Relaxed structures: Fm-3m NaBr(100) on F-43m GaP(110)

6 cells of NaBr(100) on 5 of GaP(110), with [01-3] along [1-11]; the film is strained by +3.1% and −2.8% in the plane and +0.2% along its normal. The learned potential PET-MAD placed the film on the substrate, for up to three pairs of terminations. DFT then relaxed up to 6 Å on each side of the interface, with the rest of the substrate held and the rest of the film rigid, and the same atoms of each slab alone.

The interface (42 Br, 50 Ga, 42 Na and 50 P atoms), relaxed in r2SCAN+rVV10:
184
Lattice="-7.6854 5.4344 0 -3.8427 -10.8689 0 0 0 51.84" pbc="T T F"
P -3.849 -9.667 6.62
P -7.692 -4.232 6.62
P -3.849 -4.232 6.62
P -7.692 1.202 6.62
P -3.849 1.202 6.62
Ga -5.77 -8.53 7.22
Ga -9.613 -3.096 7.22
Ga -5.77 -3.096 7.22
Ga -1.927 -3.096 7.22
Ga -5.77 2.338 7.22
Ga -7.686 -5.433 8.669
Ga -3.843 -5.433 8.669
Ga -7.686 0.001 8.669
Ga -3.843 0.001 8.669
Ga 0 0.001 8.669
P -5.766 -6.791 8.755
P -9.609 -1.357 8.755
P -5.766 -1.357 8.755
P -1.924 -1.357 8.755
P -5.766 4.078 8.755
P -3.843 -9.533 10.646
P -7.686 -4.099 10.646
P -3.843 -4.099 10.646
P -7.686 1.336 10.646
P -3.843 1.336 10.646
Ga -5.763 -8.165 10.684
Ga -9.606 -2.731 10.684
Ga -5.763 -2.731 10.684
Ga -1.92 -2.731 10.684
Ga -5.763 2.704 10.684
P -5.764 -6.793 12.582
Ga -7.685 -5.434 12.582
Ga -3.843 -5.434 12.582
P -9.607 -1.359 12.582
P -5.764 -1.359 12.582
P -1.921 -1.359 12.582
Ga -7.685 0 12.582
Ga -3.843 0 12.582
Ga 0 0 12.582
P -5.764 4.076 12.582
P -3.843 -9.51 14.504
Ga -5.764 -8.152 14.504
P -7.685 -4.076 14.504
P -3.843 -4.076 14.504
Ga -9.607 -2.717 14.504
Ga -5.764 -2.717 14.504
Ga -1.921 -2.717 14.504
P -7.685 1.359 14.504
P -3.843 1.359 14.504
Ga -5.764 2.717 14.504
P -5.764 -6.793 16.425
Ga -7.685 -5.434 16.425
Ga -3.843 -5.434 16.425
P -9.607 -1.359 16.425
P -5.764 -1.359 16.425
P -1.921 -1.359 16.425
Ga -7.685 0 16.425
Ga -3.843 0 16.425
Ga 0 0 16.425
P -5.764 4.076 16.425
P -3.843 -9.51 18.346
Ga -5.764 -8.152 18.346
P -7.685 -4.076 18.346
P -3.843 -4.076 18.346
Ga -9.607 -2.717 18.346
Ga -5.764 -2.717 18.346
Ga -1.921 -2.717 18.346
P -7.685 1.359 18.346
P -3.843 1.359 18.346
Ga -5.764 2.717 18.346
Ga -3.848 -0.017 20.242
Ga -0.005 -0.014 20.242
P -5.764 -6.798 20.274
Ga -7.688 -5.44 20.251
Ga -3.838 -5.441 20.258
P -9.602 -1.374 20.286
P -5.765 -1.381 20.286
P -1.924 -1.38 20.274
Ga -7.682 -0.007 20.275
P -5.766 4.059 20.287
P -3.849 -9.478 22.156
Ga -5.779 -8.131 22.232
P -7.672 -4.058 22.184
P -3.842 -4.081 22.204
Ga -1.908 -2.724 22.232
P -7.691 1.336 22.223
P -3.85 1.384 22.157
Ga -9.597 -2.702 22.258
Ga -5.746 -2.689 22.274
Ga -5.794 2.713 22.252
Ga -7.702 -5.809 23.692
Ga -3.826 -0.356 23.669
Ga -7.7 5.081 23.659
Ga -3.849 -5.822 23.753
Ga -7.684 -0.215 23.992
P -5.79 -6.965 24.305
P -9.602 -1.526 24.289
P -5.727 -1.477 24.297
P -1.919 -1.511 24.256
P -5.793 3.943 24.28
Br -7.862 0.943 26.385
Na -7.016 3.681 27.215
Br -10.041 -4.459 27.339
Na -9.083 -1.761 27.278
Na -5.178 -8.845 27.4
Na -3.436 -3.333 27.412
Na -5.145 0.005 27.441
Br -4.162 -6.084 27.488
Br -4.189 2.74 27.503
Na -7.124 -5.401 27.572
Br -6.279 -2.665 27.634
Br -2.288 -0.747 27.607
Na -10.025 -4.432 30.316
Br -9.059 -1.674 30.348
Br -7.123 3.676 30.314
Br -5.172 -8.92 30.417
Na -4.232 -6.205 30.4
Br -3.228 -3.501 30.394
Na -2.298 -0.767 30.438
Br -5.263 0.098 30.408
Na -4.235 2.79 30.393
Br -7.152 -5.352 30.465
Na -6.191 -2.631 30.456
Na -8.093 1.004 30.498
Na -5.208 -8.951 33.357
Br -4.247 -6.234 33.357
Na -7.129 -5.328 33.357
Br -10.011 -4.422 33.357
Na -3.286 -3.516 33.357
Br -6.168 -2.611 33.357
Na -9.05 -1.705 33.357
Br -2.325 -0.799 33.357
Na -5.208 0.107 33.357
Br -8.089 1.012 33.357
Br -4.247 2.824 33.357
Na -7.129 3.73 33.357
Br -5.208 -8.951 36.308
Na -4.247 -6.234 36.308
Br -7.129 -5.328 36.308
Na -10.011 -4.422 36.308
Br -3.286 -3.516 36.308
Na -6.168 -2.611 36.308
Br -9.05 -1.705 36.308
Na -2.325 -0.799 36.308
Br -5.208 0.107 36.308
Na -8.089 1.012 36.308
Na -4.247 2.824 36.308
Br -7.129 3.73 36.308
Na -5.208 -8.951 39.258
Br -4.247 -6.234 39.258
Na -7.129 -5.328 39.258
Br -10.011 -4.422 39.258
Na -3.286 -3.516 39.258
Br -6.168 -2.611 39.258
Na -9.05 -1.705 39.258
Br -2.325 -0.799 39.258
Na -5.208 0.107 39.258
Br -8.089 1.012 39.258
Br -4.247 2.824 39.258
Na -7.129 3.73 39.258
Br -5.206 -8.951 42.193
Na -4.233 -6.231 42.229
Br -7.127 -5.328 42.193
Na -9.997 -4.419 42.229
Br -3.284 -3.516 42.193
Na -6.154 -2.608 42.229
Br -9.048 -1.705 42.193
Na -2.311 -0.797 42.229
Br -5.206 0.107 42.193
Na -8.076 1.015 42.229
Na -4.233 2.827 42.229
Br -7.127 3.73 42.193
Na -5.199 -8.953 45.09
Na -7.12 -5.33 45.09
Na -3.277 -3.518 45.09
Na -9.041 -1.707 45.09
Na -5.199 0.105 45.09
Na -7.12 3.728 45.09
Br -4.24 -6.237 45.222
Br -10.004 -4.426 45.222
Br -6.161 -2.614 45.222
Br -2.318 -0.803 45.222
Br -8.082 1.009 45.222
Br -4.24 2.82 45.222

The strained slab of Fm-3m NaBr(100) alone (42 Br and 42 Na atoms), relaxed in r2SCAN+rVV10:
84
Lattice="-7.6854 5.4344 0 -3.8427 -10.8689 0 0 0 32" pbc="T T F"
Br -4.246 -6.232 7.088
Br -10.007 -4.424 7.088
Br -6.168 -2.611 7.085
Br -2.32 -0.797 7.092
Br -8.081 1.012 7.086
Br -4.244 2.822 7.09
Na -5.199 -8.949 7.225
Na -7.121 -5.328 7.217
Na -3.269 -3.519 7.22
Na -9.043 -1.704 7.223
Na -5.198 0.103 7.224
Na -7.12 3.73 7.224
Br -5.212 -8.946 10.114
Na -4.249 -6.229 10.076
Br -7.133 -5.322 10.11
Na -10.007 -4.42 10.072
Br -3.289 -3.513 10.111
Na -6.167 -2.604 10.061
Br -9.055 -1.703 10.114
Na -2.327 -0.796 10.075
Br -5.212 0.108 10.115
Na -8.091 1.014 10.067
Na -4.244 2.829 10.072
Br -7.132 3.733 10.114
Na -5.215 -8.944 13.049
Br -4.254 -6.227 13.049
Na -7.136 -5.321 13.049
Br -10.018 -4.415 13.049
Na -3.293 -3.51 13.049
Br -6.175 -2.604 13.049
Na -9.057 -1.698 13.049
Br -2.333 -0.792 13.049
Na -5.215 0.113 13.049
Br -8.097 1.019 13.049
Br -4.254 2.83 13.049
Na -7.136 3.736 13.049
Br -5.215 -8.944 16
Na -4.254 -6.227 16
Br -7.136 -5.321 16
Na -10.018 -4.415 16
Br -3.293 -3.51 16
Na -6.175 -2.604 16
Br -9.057 -1.698 16
Na -2.333 -0.792 16
Br -5.215 0.113 16
Na -8.097 1.019 16
Na -4.254 2.83 16
Br -7.136 3.736 16
Na -5.215 -8.944 18.951
Br -4.254 -6.227 18.951
Na -7.136 -5.321 18.951
Br -10.018 -4.415 18.951
Na -3.293 -3.51 18.951
Br -6.175 -2.604 18.951
Na -9.057 -1.698 18.951
Br -2.333 -0.792 18.951
Na -5.215 0.113 18.951
Br -8.097 1.019 18.951
Br -4.254 2.83 18.951
Na -7.136 3.736 18.951
Br -5.213 -8.944 21.885
Na -4.24 -6.224 21.921
Br -7.134 -5.321 21.885
Na -10.004 -4.413 21.921
Br -3.291 -3.51 21.885
Na -6.161 -2.601 21.921
Br -9.055 -1.698 21.885
Na -2.319 -0.79 21.921
Br -5.213 0.113 21.885
Na -8.083 1.022 21.921
Na -4.24 2.833 21.921
Br -7.134 3.736 21.885
Na -5.206 -8.946 24.782
Na -7.127 -5.323 24.782
Na -3.284 -3.512 24.782
Na -9.048 -1.7 24.782
Na -5.206 0.111 24.782
Na -7.127 3.734 24.782
Br -4.247 -6.231 24.915
Br -10.011 -4.419 24.915
Br -6.168 -2.608 24.915
Br -2.326 -0.796 24.915
Br -8.09 1.015 24.915
Br -4.247 2.827 24.915
